Relaxed structures from a DFT study of La on W's site in free-standing monolayer 2H-WS2

They can include metastable forms and reference structures, such as a clean host or a free molecule. Learned potentials proposed many of the starting structures, and made any amorphous part.

A slab (LaS72W35, charge +1), relaxed in HSE06:
108
Lattice="18.9535 0 0 -9.4768 16.4142 0 0 0 19" pbc="T T F"
S 0.001 2.372 7.749
S -7.388 15.211 7.76
S 7.391 15.212 7.758
S 3.195 1.843 7.979
S 15.76 1.844 7.978
S -1.629 4.755 8.007
S 1.631 4.755 8.007
S -6.146 12.609 8.011
S 6.149 12.61 8.009
S 9.478 12.793 8.011
S -4.522 15.445 8.01
S 4.525 15.445 8.009
S 6.364 1.83 8.064
S 9.478 1.824 8.096
S 12.592 1.83 8.064
S 4.768 4.594 8.06
S 7.91 4.567 8.09
S 11.047 4.567 8.09
S 14.188 4.595 8.061
S -3.167 7.345 8.093
S 3.169 7.345 8.092
S 6.32 7.298 8.092
S 9.478 7.289 8.092
S 12.636 7.298 8.094
S 0.001 7.376 8.085
S -4.694 9.991 8.098
S -1.563 10.036 8.114
S 1.564 10.036 8.113
S 4.697 9.991 8.097
S 7.89 10.004 8.065
S 11.067 10.004 8.066
S -3.075 12.721 8.089
S 0.001 12.748 8.115
S 3.078 12.721 8.088
S -1.522 15.484 8.096
S 1.524 15.484 8.096
La 9.479 16.403 8.879
W -1.607 2.903 9.484
W 1.608 2.903 9.484
W -7.702 13.568 9.505
W 7.704 13.568 9.503
W -6.137 16.356 9.482
W 6.14 16.356 9.48
W 6.386 -0.001 9.633
W 12.57 -0.002 9.632
W 4.75 2.743 9.584
W 7.906 2.743 9.648
W 11.05 2.743 9.648
W 14.206 2.743 9.584
W -3.186 5.52 9.628
W 0.001 5.544 9.603
W 3.188 5.52 9.627
W 6.329 5.477 9.645
W 12.627 5.477 9.647
W 7.899 8.205 9.647
W 11.057 8.205 9.648
W -6.286 10.89 9.635
W 6.289 10.891 9.633
W 9.478 10.95 9.592
W -4.659 13.635 9.609
W 4.661 13.635 9.608
W 9.478 0.005 9.671
W 9.478 5.474 9.655
W -1.581 8.227 9.671
W 1.584 8.227 9.671
W 4.742 8.2 9.666
W 14.214 8.2 9.667
W -3.134 10.925 9.674
W 0.001 10.939 9.689
W 3.136 10.925 9.673
W -1.552 13.669 9.675
W 1.555 13.669 9.675
S 0.001 1.926 10.925
S -7.775 15.428 10.928
S 7.779 15.429 10.926
S 3.111 1.795 11.037
S 15.846 1.794 11.037
S 9.477 12.86 11.037
S -1.587 4.6 11.146
S 1.59 4.6 11.145
S 6.303 1.838 11.182
S 9.478 1.841 11.221
S 12.653 1.837 11.182
S 4.742 4.54 11.179
S 14.214 4.54 11.18
S 7.899 4.563 11.212
S 11.057 4.562 11.212
S -3.165 7.298 11.227
S 0.002 7.304 11.219
S 3.168 7.298 11.225
S 6.332 7.289 11.218
S 9.478 7.299 11.211
S 12.624 7.289 11.219
S -4.73 10.012 11.228
S 1.578 10.026 11.249
S 4.733 10.012 11.226
S 7.922 10.046 11.184
S 11.034 10.046 11.185
S -6.251 12.721 11.167
S 6.254 12.721 11.166
S -3.135 12.755 11.225
S 3.138 12.755 11.224
S -4.683 15.489 11.152
S -1.563 15.506 11.232
S 1.566 15.506 11.231
S 4.687 15.488 11.151
S -1.575 10.026 11.25
S 0.002 12.761 11.251

A slab (LaS72W35, net moment 1 μB), relaxed in HSE06:
108
Lattice="18.9535 0 0 -9.4768 16.4142 0 0 0 19" pbc="T T F"
S -0.009 2.262 7.829
S -7.495 15.27 7.828
S 7.513 15.291 7.83
S 3.161 1.818 8.001
S 6.343 1.828 8.017
S 9.477 1.826 8.032
S 12.608 1.83 8.018
S 15.78 1.831 7.997
S 4.755 4.576 8.013
S 7.904 4.563 8.029
S 11.049 4.564 8.03
S 14.195 4.58 8.017
S -1.623 4.723 7.987
S 1.615 4.719 7.982
S -3.168 7.338 8.028
S 3.168 7.337 8.025
S 6.32 7.294 8.028
S 9.478 7.288 8.029
S 12.634 7.294 8.032
S 0 7.362 8.022
S -4.702 9.999 8.029
S -1.566 10.036 8.037
S 1.569 10.037 8.035
S 4.707 10.003 8.025
S 7.892 10.009 8.014
S 11.065 10.008 8.018
S -6.186 12.645 7.984
S -3.095 12.729 8.025
S 3.101 12.733 8.022
S 6.197 12.655 7.983
S 0.003 12.752 8.037
S 9.483 12.768 8.002
S -4.567 15.449 7.984
S -1.534 15.487 8.029
S 1.538 15.488 8.028
S 4.575 15.458 7.988
La -9.458 16.403 9.253
W -1.607 2.906 9.51
W 1.595 2.91 9.512
W -7.743 13.561 9.514
W 7.754 13.578 9.513
W -6.139 16.339 9.514
W 6.157 16.352 9.511
W 9.478 0.002 9.598
W 4.744 2.739 9.556
W 7.903 2.74 9.587
W 11.049 2.742 9.588
W 14.205 2.741 9.559
W -3.189 5.528 9.58
W 3.185 5.523 9.576
W 6.324 5.473 9.585
W 9.476 5.472 9.591
W 12.627 5.475 9.588
W 0 5.552 9.566
W -1.581 8.23 9.6
W 1.583 8.231 9.597
W 4.74 8.206 9.593
W 7.899 8.201 9.585
W 11.055 8.2 9.588
W 14.214 8.205 9.598
W -6.28 10.889 9.581
W -3.135 10.925 9.601
W 0.002 10.941 9.607
W 3.14 10.928 9.598
W 6.286 10.894 9.577
W 9.477 10.937 9.558
W -4.662 13.634 9.57
W 4.668 13.638 9.568
W -1.553 13.667 9.601
W 1.558 13.668 9.6
W -3.094 16.408 9.58
W 3.095 16.412 9.581
S 3.125 1.799 11.046
S 15.822 1.808 11.049
S 9.481 12.809 11.047
S 6.314 1.833 11.133
S 12.636 1.833 11.135
S -0.003 2.062 11.062
S -1.601 4.649 11.124
S 1.599 4.65 11.125
S 4.743 4.552 11.131
S 7.898 4.561 11.148
S 11.052 4.562 11.15
S 14.208 4.554 11.135
S 6.325 7.29 11.149
S 9.475 7.294 11.148
S 7.906 10.031 11.132
S 11.047 10.03 11.134
S -6.24 12.698 11.132
S 6.249 12.704 11.126
S -7.672 15.373 11.071
S 7.689 15.386 11.063
S -4.64 15.47 11.131
S 4.65 15.477 11.124
S 9.476 1.834 11.153
S -3.166 7.317 11.162
S 0.002 7.329 11.157
S 3.168 7.315 11.156
S 12.627 7.291 11.154
S -4.721 10.01 11.162
S -1.571 10.032 11.172
S 1.577 10.032 11.17
S 4.726 10.012 11.157
S -3.123 12.746 11.16
S 3.13 12.748 11.158
S 0.004 12.759 11.172
S -1.553 15.498 11.162
S 1.557 15.498 11.162

A slab (LaS72W35, net moment 3 μB), relaxed in HSE06:
108
Lattice="18.9535 0 0 -9.4768 16.4142 0 0 0 19" pbc="T T F"
S 6.328 1.831 7.945
S 9.477 1.829 7.942
S 12.626 1.83 7.944
S 0 2.17 7.864
S 4.75 4.564 7.945
S 7.902 4.561 7.944
S 11.053 4.562 7.944
S 14.205 4.564 7.944
S -1.607 4.686 7.928
S 1.608 4.686 7.929
S -3.167 7.327 7.937
S 0.001 7.347 7.936
S 3.168 7.326 7.938
S 6.323 7.292 7.943
S 9.477 7.29 7.944
S 12.631 7.292 7.942
S -4.715 10.008 7.937
S -1.571 10.036 7.936
S 1.572 10.035 7.936
S 4.716 10.007 7.937
S 7.899 10.018 7.944
S 11.056 10.019 7.945
S -6.222 12.679 7.929
S -3.114 12.741 7.936
S 3.114 12.74 7.935
S 6.222 12.678 7.928
S 0 12.756 7.935
S -7.598 15.33 7.865
S 7.598 15.328 7.863
S -4.615 15.463 7.929
S -1.548 15.494 7.937
S 1.548 15.494 7.937
S 4.615 15.463 7.927
S 3.14 1.813 7.98
S 15.814 1.813 7.979
S 9.477 12.788 7.979
La -0.002 0 9.497
W 9.477 0.002 9.503
W 4.745 2.739 9.503
W 7.903 2.739 9.504
W 11.051 2.739 9.503
W 14.21 2.739 9.502
W -1.6 2.916 9.502
W 1.6 2.915 9.502
W -3.184 5.524 9.503
W 3.185 5.523 9.503
W 6.325 5.474 9.504
W 9.477 5.471 9.504
W 12.63 5.474 9.503
W 0.001 5.551 9.503
W -1.582 8.232 9.503
W 1.583 8.232 9.503
W 4.741 8.205 9.503
W 7.899 8.2 9.503
W 11.056 8.2 9.503
W 14.213 8.206 9.503
W -6.285 10.895 9.503
W -3.138 10.928 9.503
W 0.001 10.943 9.503
W 3.139 10.927 9.503
W 6.285 10.894 9.503
W 9.477 10.936 9.503
W -7.752 13.571 9.502
W -4.669 13.639 9.503
W 4.669 13.638 9.502
W 7.752 13.571 9.501
W -1.556 13.668 9.503
W 1.557 13.668 9.503
W -6.152 16.342 9.503
W 6.152 16.341 9.5
W -3.1 16.409 9.503
W 3.101 16.409 9.502
S 3.14 1.813 11.025
S 15.815 1.811 11.024
S 9.476 12.789 11.025
S 6.328 1.83 11.062
S 9.478 1.829 11.064
S 12.627 1.83 11.061
S 0 2.166 11.137
S 4.749 4.564 11.062
S 7.902 4.561 11.063
S 11.053 4.561 11.062
S 14.205 4.564 11.061
S -1.607 4.685 11.077
S 1.607 4.685 11.077
S -3.167 7.327 11.069
S 0.001 7.347 11.07
S 3.168 7.326 11.069
S 6.323 7.292 11.065
S 9.477 7.29 11.063
S 12.631 7.292 11.064
S -4.715 10.008 11.069
S -1.57 10.036 11.07
S 1.572 10.036 11.07
S 4.716 10.007 11.069
S 7.899 10.019 11.062
S 11.055 10.019 11.062
S -6.223 12.68 11.077
S -3.114 12.741 11.07
S 3.115 12.741 11.07
S 6.223 12.68 11.076
S 0.001 12.757 11.07
S -7.602 15.332 11.137
S 7.6 15.33 11.137
S -4.616 15.463 11.077
S -1.547 15.494 11.069
S 1.549 15.494 11.068
S 4.616 15.463 11.076

A slab (LaS72W35, net moment 1 μB), relaxed in HSE06:
108
Lattice="18.9535 0 0 -9.4768 16.4142 0 0 0 19" pbc="T T F"
S 6.327 1.83 7.948
S 9.476 1.829 7.945
S 12.625 1.83 7.944
S 0 2.188 7.873
S 4.75 4.564 7.949
S 7.901 4.561 7.947
S 11.052 4.561 7.946
S 14.203 4.565 7.946
S -1.61 4.697 7.929
S 1.61 4.696 7.931
S -3.169 7.33 7.939
S 3.168 7.329 7.94
S 6.323 7.29 7.946
S 9.476 7.288 7.946
S 12.63 7.291 7.944
S 0 7.351 7.938
S -4.714 10.006 7.939
S -1.571 10.037 7.938
S 1.571 10.036 7.938
S 4.713 10.004 7.939
S 7.897 10.013 7.946
S 11.056 10.014 7.946
S -6.222 12.672 7.935
S -3.114 12.74 7.938
S 3.112 12.739 7.936
S 6.222 12.671 7.933
S -0.001 12.757 7.938
S -7.601 15.323 7.879
S 7.602 15.322 7.876
S -4.614 15.462 7.932
S -1.548 15.493 7.94
S 1.546 15.493 7.938
S 4.613 15.461 7.929
S 3.139 1.816 7.982
S 15.815 1.816 7.979
S 9.477 12.774 7.977
La -0.001 0.018 9.493
W 9.476 0.001 9.505
W 4.744 2.738 9.506
W 7.902 2.739 9.507
W 11.051 2.739 9.505
W 14.209 2.737 9.502
W -1.604 2.926 9.502
W 1.603 2.925 9.504
W -3.187 5.529 9.504
W 3.186 5.528 9.507
W 6.324 5.473 9.507
W 9.477 5.47 9.506
W 12.629 5.473 9.505
W 0 5.557 9.505
W -1.583 8.234 9.506
W 1.582 8.234 9.506
W 4.74 8.206 9.507
W 7.898 8.197 9.506
W 11.055 8.197 9.506
W 14.213 8.206 9.505
W -6.283 10.888 9.505
W -3.139 10.928 9.506
W 0 10.943 9.506
W 3.138 10.928 9.505
W 6.282 10.887 9.505
W 9.476 10.931 9.504
W -7.762 13.567 9.503
W -4.668 13.636 9.505
W 4.667 13.636 9.503
W 7.76 13.568 9.501
W -1.557 13.668 9.505
W 1.556 13.668 9.504
W -6.157 16.339 9.504
W 6.157 16.339 9.5
W -3.1 16.409 9.506
W 3.099 16.409 9.503
S 3.136 1.815 11.027
S 15.816 1.814 11.023
S 9.475 12.776 11.028
S 6.327 1.829 11.065
S 9.477 1.828 11.066
S 12.627 1.829 11.062
S -0.001 2.18 11.127
S 4.749 4.563 11.065
S 7.901 4.56 11.066
S 11.053 4.56 11.065
S 14.204 4.563 11.062
S -1.61 4.693 11.078
S 1.609 4.694 11.08
S -3.169 7.329 11.072
S 3.168 7.329 11.073
S 6.323 7.291 11.068
S 9.477 7.288 11.066
S 12.63 7.291 11.066
S -0.001 7.35 11.073
S -4.714 10.006 11.072
S -1.571 10.037 11.073
S 1.571 10.037 11.073
S 4.714 10.006 11.073
S 7.897 10.015 11.064
S 11.056 10.015 11.064
S -6.224 12.674 11.074
S -3.115 12.74 11.073
S 3.114 12.741 11.072
S 6.223 12.675 11.072
S 0 12.757 11.073
S -7.609 15.326 11.122
S 7.606 15.327 11.121
S -4.616 15.462 11.078
S -1.548 15.493 11.072
S 1.548 15.493 11.07
S 4.616 15.462 11.074

A slab (LaS72W35, charge +2, net moment 1 μB), relaxed in HSE06:
108
Lattice="18.9535 0 0 -9.4768 16.4142 0 0 0 19" pbc="T T F"
S -0.001 2.487 7.723
S -7.364 15.182 7.719
S 7.371 15.187 7.718
S 3.14 1.821 7.992
S 15.811 1.825 7.99
S -1.642 4.811 8.016
S 1.642 4.81 8.014
S -6.157 12.598 8.015
S 6.163 12.6 8.013
S 9.48 12.699 7.961
S -4.516 15.432 8.011
S 4.52 15.434 8.01
S 6.355 1.829 8.076
S 9.478 1.82 8.111
S 12.6 1.829 8.076
S 4.765 4.585 8.083
S 7.907 4.562 8.112
S 11.049 4.563 8.113
S 14.19 4.587 8.084
S 6.318 7.291 8.117
S 9.478 7.276 8.113
S 12.638 7.291 8.119
S -3.174 7.357 8.126
S 0.001 7.401 8.115
S 3.176 7.357 8.124
S -4.694 9.989 8.121
S -1.564 10.042 8.143
S 1.567 10.042 8.142
S 4.698 9.99 8.119
S 7.879 9.976 8.078
S 11.078 9.976 8.08
S -3.078 12.715 8.109
S 0.001 12.748 8.139
S 3.081 12.716 8.107
S -1.525 15.483 8.117
S 1.528 15.483 8.117
La 0.006 0.02 8.672
W -1.596 2.968 9.482
W 1.596 2.969 9.484
W -7.769 13.552 9.462
W 7.774 13.554 9.461
W -6.135 16.308 9.489
W 6.14 16.311 9.487
W 6.37 0.002 9.647
W 12.587 0.002 9.646
W 4.736 2.728 9.598
W 14.218 2.728 9.598
W 0.001 5.562 9.624
W 6.292 10.888 9.649
W 9.478 10.922 9.593
W -4.672 13.636 9.617
W 4.676 13.637 9.614
W 9.478 0.006 9.687
W 7.902 2.735 9.665
W 11.053 2.735 9.666
W -3.19 5.523 9.656
W 3.192 5.522 9.655
W 6.324 5.47 9.669
W 9.478 5.465 9.678
W 12.632 5.471 9.671
W -1.585 8.238 9.704
W 1.587 8.238 9.703
W 4.75 8.205 9.696
W 7.9 8.191 9.67
W 11.056 8.19 9.671
W 14.206 8.204 9.698
W -3.141 10.926 9.701
W 0.002 10.944 9.718
W 3.145 10.926 9.699
W 12.665 10.887 9.651
W -1.556 13.668 9.697
W 1.559 13.668 9.696
S -7.841 15.474 10.849
S 7.846 15.475 10.847
S 0.001 1.922 10.857
S 3.069 1.778 11.03
S 15.885 1.78 11.029
S 9.478 12.828 11.03
S 6.29 1.835 11.198
S 9.478 1.836 11.24
S 12.664 1.834 11.198
S 4.74 4.521 11.2
S 14.215 4.521 11.201
S -1.582 4.618 11.176
S 1.585 4.62 11.176
S 7.897 4.552 11.233
S 11.058 4.552 11.234
S 0.002 7.317 11.249
S 6.335 7.282 11.246
S 9.477 7.288 11.237
S 12.62 7.281 11.248
S 7.921 10.038 11.199
S 11.034 10.038 11.2
S -6.302 12.746 11.153
S 6.306 12.747 11.15
S -3.151 12.761 11.243
S 3.155 12.761 11.241
S -4.695 15.476 11.168
S -1.571 15.51 11.247
S 1.574 15.51 11.246
S 4.7 15.478 11.165
S -3.172 7.304 11.258
S 3.175 7.304 11.256
S -4.742 10.021 11.257
S -1.579 10.036 11.282
S 1.583 10.036 11.281
S 4.745 10.022 11.255
S 0.002 12.769 11.277

A slab (LaS72W35, charge -1), relaxed in r2SCAN+rVV10:
108
Lattice="19.0199 0 0 -9.5099 16.4717 0 0 0 19" pbc="T T F"
S 6.353 1.835 7.937
S 9.513 1.835 7.935
S 12.672 1.836 7.937
S 0.003 2.179 7.882
S 4.768 4.581 7.937
S 7.932 4.577 7.936
S 11.094 4.578 7.936
S 14.258 4.583 7.937
S -1.614 4.708 7.928
S 1.62 4.711 7.927
S 6.348 7.318 7.935
S 9.513 7.316 7.935
S 12.679 7.318 7.935
S -3.174 7.358 7.927
S 0.004 7.377 7.926
S 3.182 7.358 7.927
S -4.724 10.042 7.927
S 4.733 10.043 7.927
S -1.571 10.073 7.927
S 1.58 10.073 7.927
S 7.927 10.052 7.937
S 11.101 10.052 7.937
S -6.243 12.719 7.929
S 6.253 12.722 7.93
S -3.12 12.784 7.926
S 0.005 12.801 7.927
S 3.13 12.786 7.927
S -7.624 15.384 7.883
S 7.639 15.389 7.886
S -4.62 15.517 7.927
S -1.546 15.545 7.928
S 1.556 15.546 7.927
S 4.634 15.521 7.929
S 3.159 1.822 7.972
S 15.86 1.827 7.969
S 9.514 12.813 7.966
La 0.009 0.005 9.5
W 9.515 -0.001 9.499
W 4.761 2.747 9.499
W 7.933 2.749 9.499
W 11.093 2.75 9.499
W 14.263 2.749 9.5
W -1.61 2.914 9.5
W 1.608 2.921 9.5
W 6.349 5.492 9.499
W 9.513 5.49 9.499
W 12.677 5.493 9.499
W -3.194 5.555 9.499
W 0.003 5.58 9.499
W 3.202 5.554 9.499
W -4.75 8.237 9.499
W 4.758 8.238 9.499
W 7.93 8.228 9.499
W 11.097 8.228 9.499
W -1.583 8.264 9.499
W 1.591 8.264 9.499
W -6.295 10.926 9.499
W 6.304 10.927 9.499
W -3.144 10.966 9.499
W 0.004 10.982 9.499
W 3.153 10.968 9.499
W 9.514 10.973 9.499
W -7.798 13.618 9.5
W 7.808 13.623 9.5
W -4.676 13.682 9.499
W -1.557 13.714 9.499
W 1.566 13.715 9.499
W 4.687 13.685 9.5
W -6.177 16.4 9.5
W 6.191 16.411 9.5
W -3.099 16.465 9.499
W 3.107 16.465 9.499
S 3.16 1.822 11.027
S 15.86 1.827 11.031
S 9.514 12.813 11.033
S 6.353 1.835 11.062
S 9.513 1.835 11.063
S 12.671 1.836 11.062
S 0.003 2.18 11.118
S 4.768 4.582 11.062
S 7.932 4.577 11.063
S 11.094 4.578 11.063
S 14.258 4.584 11.061
S -1.614 4.708 11.071
S 1.62 4.711 11.072
S 6.348 7.318 11.063
S 9.513 7.315 11.063
S 12.679 7.318 11.063
S -3.174 7.358 11.072
S 0.003 7.377 11.072
S 3.182 7.358 11.071
S -4.724 10.042 11.072
S 4.733 10.043 11.072
S -1.571 10.073 11.071
S 1.58 10.073 11.071
S 7.926 10.052 11.061
S 11.101 10.052 11.061
S -6.242 12.719 11.07
S 6.252 12.722 11.069
S -3.12 12.784 11.072
S 0.005 12.801 11.071
S 3.13 12.786 11.072
S -7.623 15.383 11.117
S 7.638 15.389 11.114
S -4.62 15.517 11.072
S -1.546 15.545 11.071
S 1.555 15.546 11.071
S 4.633 15.521 11.07

A slab (LaS72W35, charge -1, net moment 2 μB), relaxed in r2SCAN+rVV10:
108
Lattice="19.0199 0 0 -9.5099 16.4717 0 0 0 19" pbc="T T F"
S 0.005 2.193 7.85
S 6.347 1.833 7.931
S 9.514 1.832 7.929
S 12.681 1.833 7.931
S 4.765 4.576 7.932
S 7.931 4.573 7.931
S 11.097 4.573 7.931
S 14.263 4.576 7.932
S -1.609 4.713 7.915
S 1.617 4.712 7.915
S 6.347 7.315 7.929
S 9.514 7.31 7.929
S 12.681 7.315 7.929
S -3.175 7.358 7.923
S 0.004 7.38 7.921
S 3.183 7.358 7.923
S -4.73 10.047 7.921
S 4.738 10.046 7.921
S 7.926 10.047 7.932
S 11.102 10.047 7.932
S -1.574 10.076 7.921
S 1.582 10.076 7.921
S -6.265 12.732 7.927
S 6.272 12.731 7.927
S -3.129 12.788 7.922
S 0.004 12.804 7.921
S 3.137 12.787 7.922
S -7.654 15.395 7.866
S 7.66 15.393 7.865
S -4.64 15.517 7.92
S -1.554 15.547 7.924
S 1.561 15.547 7.924
S 4.647 15.516 7.919
S 3.144 1.817 7.971
S 15.885 1.816 7.972
S 9.514 12.796 7.954
La 0.001 0.036 9.508
W 4.757 2.742 9.495
W 7.931 2.745 9.494
W 11.097 2.744 9.494
W 14.271 2.742 9.495
W -1.599 2.939 9.497
W 1.609 2.938 9.497
W 6.347 5.489 9.493
W 9.514 5.485 9.493
W 12.681 5.489 9.493
W -3.19 5.551 9.494
W 0.004 5.581 9.494
W 3.199 5.551 9.494
W -4.753 8.239 9.493
W 4.761 8.239 9.493
W 7.93 8.222 9.493
W 11.098 8.222 9.493
W -1.584 8.267 9.493
W 1.592 8.267 9.493
W -6.301 10.931 9.494
W 6.308 10.931 9.494
W -3.149 10.969 9.493
W 0.004 10.985 9.492
W 3.157 10.969 9.493
W 9.514 10.963 9.495
W -7.833 13.621 9.497
W 7.841 13.619 9.497
W -4.69 13.687 9.494
W -1.562 13.715 9.493
W 1.569 13.715 9.493
W 4.697 13.686 9.494
W -6.194 16.39 9.497
W 6.2 16.388 9.497
W -3.113 16.464 9.494
W 0.004 16.47 9.493
W 3.121 16.464 9.494
S 3.146 1.818 11.021
S 15.884 1.817 11.021
S 9.514 12.793 11.039
S 6.349 1.833 11.057
S 9.514 1.832 11.057
S 12.68 1.833 11.057
S 4.766 4.577 11.055
S 7.931 4.573 11.056
S 11.097 4.573 11.056
S 14.263 4.577 11.055
S -1.609 4.716 11.074
S 1.618 4.716 11.074
S 6.347 7.315 11.057
S 9.514 7.31 11.057
S 12.681 7.315 11.057
S -3.175 7.359 11.063
S 0.004 7.382 11.065
S 3.183 7.359 11.063
S -4.729 10.046 11.065
S 4.737 10.046 11.065
S 7.925 10.045 11.056
S 11.103 10.045 11.056
S -1.574 10.076 11.064
S 1.581 10.076 11.064
S -6.262 12.73 11.062
S 6.27 12.729 11.063
S -3.128 12.787 11.065
S 0.004 12.803 11.064
S 3.135 12.786 11.065
S -7.647 15.39 11.134
S 7.653 15.388 11.135
S -4.637 15.516 11.07
S -1.553 15.546 11.062
S 1.561 15.546 11.062
S 4.644 15.515 11.07
S 0.005 2.203 11.15

A slab (LaS72W35, charge -1, net moment 2 μB), relaxed in HSE06:
108
Lattice="18.9535 0 0 -9.4768 16.4142 0 0 0 19" pbc="T T F"
S 6.322 1.827 7.94
S 9.477 1.826 7.939
S 12.63 1.827 7.941
S -0.001 2.189 7.855
S 4.745 4.561 7.94
S 7.899 4.558 7.94
S 11.054 4.558 7.94
S 14.208 4.562 7.942
S -1.608 4.697 7.924
S 1.607 4.698 7.923
S -3.168 7.334 7.933
S 3.168 7.334 7.932
S 6.321 7.29 7.938
S 9.477 7.285 7.939
S 12.633 7.29 7.939
S 0 7.356 7.93
S -4.717 10.013 7.931
S -1.572 10.041 7.932
S 1.573 10.042 7.931
S 4.718 10.013 7.931
S 7.893 10.011 7.941
S 11.061 10.011 7.941
S -6.249 12.689 7.936
S -3.122 12.742 7.931
S 3.123 12.743 7.932
S 6.25 12.691 7.936
S 0 12.759 7.932
S -7.622 15.338 7.866
S 7.623 15.341 7.869
S -4.623 15.46 7.926
S -1.551 15.492 7.934
S 1.551 15.492 7.934
S 4.624 15.462 7.929
S 3.129 1.809 7.981
S 15.821 1.81 7.981
S 9.477 12.745 7.96
La 0.004 0.028 9.503
W 9.477 -0.001 9.498
W 4.738 2.734 9.497
W 7.9 2.736 9.498
W 11.053 2.736 9.499
W 14.214 2.735 9.499
W -1.598 2.928 9.499
W 1.596 2.93 9.498
W -3.184 5.532 9.498
W 3.184 5.532 9.497
W 6.321 5.47 9.498
W 9.477 5.467 9.498
W 12.632 5.471 9.498
W 0 5.563 9.498
W -4.74 8.211 9.498
W -1.582 8.238 9.498
W 1.582 8.238 9.498
W 4.74 8.211 9.498
W 7.898 8.193 9.498
W 11.055 8.193 9.498
W -6.282 10.895 9.498
W -3.142 10.931 9.498
W 0 10.947 9.498
W 3.143 10.931 9.498
W 6.283 10.896 9.498
W 9.477 10.922 9.499
W -7.816 13.571 9.499
W -4.677 13.64 9.498
W 4.678 13.64 9.499
W 7.818 13.572 9.5
W -1.56 13.667 9.498
W 1.561 13.667 9.499
W -6.171 16.328 9.498
W 6.173 16.33 9.5
W -3.105 16.407 9.498
W 3.105 16.407 9.499
S 3.13 1.809 11.015
S 15.822 1.811 11.017
S 9.477 12.744 11.038
S 6.322 1.827 11.056
S 9.476 1.826 11.058
S 12.63 1.827 11.057
S 0 2.194 11.145
S 4.744 4.561 11.054
S 7.899 4.558 11.056
S 11.054 4.558 11.057
S 14.208 4.562 11.056
S -1.608 4.698 11.073
S 1.608 4.699 11.073
S -3.168 7.334 11.064
S 3.168 7.333 11.063
S 6.321 7.289 11.057
S 9.477 7.285 11.058
S 12.633 7.29 11.058
S 0 7.356 11.066
S -4.717 10.013 11.066
S -1.572 10.041 11.065
S 1.573 10.041 11.065
S 4.718 10.013 11.065
S 7.893 10.01 11.055
S 11.061 10.01 11.056
S -6.248 12.689 11.061
S -3.122 12.743 11.065
S 3.123 12.743 11.066
S 6.25 12.689 11.062
S 0 12.759 11.065
S -7.618 15.337 11.133
S 7.622 15.339 11.132
S -4.623 15.461 11.07
S -1.551 15.492 11.063
S 1.551 15.492 11.064
S 4.624 15.461 11.07

A slab (LaS72W35, charge -2, net moment 1 μB), relaxed in r2SCAN+rVV10:
108
Lattice="19.0199 0 0 -9.5099 16.4717 0 0 0 19" pbc="T T F"
S 6.354 1.833 7.943
S 9.513 1.833 7.942
S 12.672 1.833 7.942
S 0.003 2.161 7.863
S 4.766 4.584 7.943
S 7.931 4.577 7.942
S 11.095 4.577 7.942
S 14.261 4.584 7.942
S -1.609 4.693 7.932
S 1.616 4.692 7.932
S 6.345 7.319 7.942
S 9.513 7.318 7.942
S 12.681 7.32 7.942
S -3.171 7.354 7.934
S 0.003 7.37 7.933
S 3.178 7.354 7.934
S -4.725 10.046 7.934
S 4.731 10.045 7.933
S -1.572 10.072 7.935
S 1.578 10.072 7.934
S 7.925 10.055 7.942
S 11.101 10.055 7.942
S -6.25 12.73 7.932
S 6.256 12.729 7.932
S -3.125 12.787 7.933
S 0.003 12.8 7.935
S 3.131 12.787 7.933
S -7.636 15.392 7.863
S 7.642 15.391 7.863
S -4.637 15.523 7.932
S -1.551 15.544 7.934
S 1.557 15.544 7.934
S 4.643 15.522 7.932
S 3.169 1.828 7.97
S 15.859 1.827 7.97
S 9.513 12.817 7.97
La 0.004 0 9.497
W 4.762 2.748 9.503
W 7.933 2.748 9.504
W 11.094 2.748 9.504
W 14.264 2.748 9.503
W -1.608 2.897 9.501
W 1.616 2.895 9.502
W -3.187 5.549 9.504
W 3.193 5.549 9.504
W 6.348 5.493 9.504
W 9.513 5.491 9.504
W 12.678 5.493 9.504
W 0.003 5.569 9.504
W -4.748 8.238 9.505
W 4.755 8.238 9.505
W 7.928 8.231 9.504
W 11.098 8.23 9.504
W -1.582 8.261 9.505
W 1.589 8.261 9.505
W -6.296 10.934 9.504
W 6.303 10.934 9.503
W -3.145 10.968 9.505
W 0.003 10.981 9.506
W 3.152 10.968 9.505
W 9.513 10.976 9.503
W -7.805 13.628 9.501
W 7.812 13.628 9.501
W -4.685 13.688 9.504
W -1.56 13.714 9.505
W 1.566 13.714 9.505
W 4.69 13.687 9.503
W -6.193 16.421 9.502
W 6.199 16.419 9.501
W -3.106 16.46 9.504
W 0.003 16.468 9.505
W 3.112 16.46 9.504
S 3.167 1.827 11.034
S 15.86 1.826 11.033
S 9.513 12.818 11.033
S 6.353 1.833 11.065
S 9.513 1.833 11.068
S 12.674 1.833 11.065
S 0.003 2.157 11.137
S 4.765 4.583 11.065
S 7.931 4.577 11.067
S 11.096 4.577 11.067
S 14.261 4.582 11.065
S -1.609 4.69 11.074
S 1.615 4.689 11.074
S 6.346 7.32 11.067
S 9.513 7.318 11.067
S 12.68 7.319 11.068
S -3.172 7.353 11.076
S 0.003 7.368 11.077
S 3.178 7.353 11.076
S -4.727 10.046 11.076
S 4.733 10.046 11.075
S -1.573 10.072 11.077
S 1.579 10.071 11.077
S 7.926 10.057 11.065
S 11.101 10.056 11.065
S -6.252 12.731 11.074
S 6.258 12.731 11.073
S -3.126 12.788 11.076
S 0.003 12.801 11.077
S 3.132 12.788 11.076
S -7.639 15.394 11.137
S 7.645 15.393 11.136
S -4.64 15.523 11.074
S -1.551 15.545 11.076
S 1.558 15.545 11.076
S 4.645 15.523 11.074
